Relaxed crystal structures

K2LaBiSe4 (P2/m), relaxed in r2SCAN+rVV10:
{"group": "P2/m", "cell": {"a": 7.51, "b": 4.343, "c": 7.985, "beta": 108.31}, "sites": [["Bi", "1a", 0, 0, 0], ["La", "1e", 0.5, 0.5, 0], ["K", "1f", 0, 0.5, 0.5], ["K", "1g", 0.5, 0, 0.5], ["Se", "2m", 0.257, 0, 0.7835], ["Se", "2n", 0.7656, 0.5, 0.7844]]}

K2YBiSe4 (P2/m), relaxed in r2SCAN+rVV10:
{"group": "P2/m", "cell": {"a": 7.344, "b": 4.215, "c": 7.945, "beta": 107.73}, "sites": [["Bi", "1a", 0, 0, 0], ["Y", "1e", 0.5, 0.5, 0], ["K", "1f", 0, 0.5, 0.5], ["K", "1g", 0.5, 0, 0.5], ["Se", "2m", 0.2695, 0, 0.7907], ["Se", "2n", 0.7556, 0.5, 0.7868]]}

K3Sr2Bi3Se8 (R-3m), relaxed in r2SCAN+rVV10:
{"group": "R-3m", "cell": {"a": 8.66, "c": 22.151}, "sites": [["Sr", "3a", 0, 0, 0], ["Sr", "3b", 0, 0, 0.5], ["K", "9e", 0.5, 0, 0], ["Bi", "9d", 0.5, 0, 0.5], ["Se", "6c", 0, 0, 0.2393], ["Se", "18h", 0.5071, 0.4929, 0.2425]]}
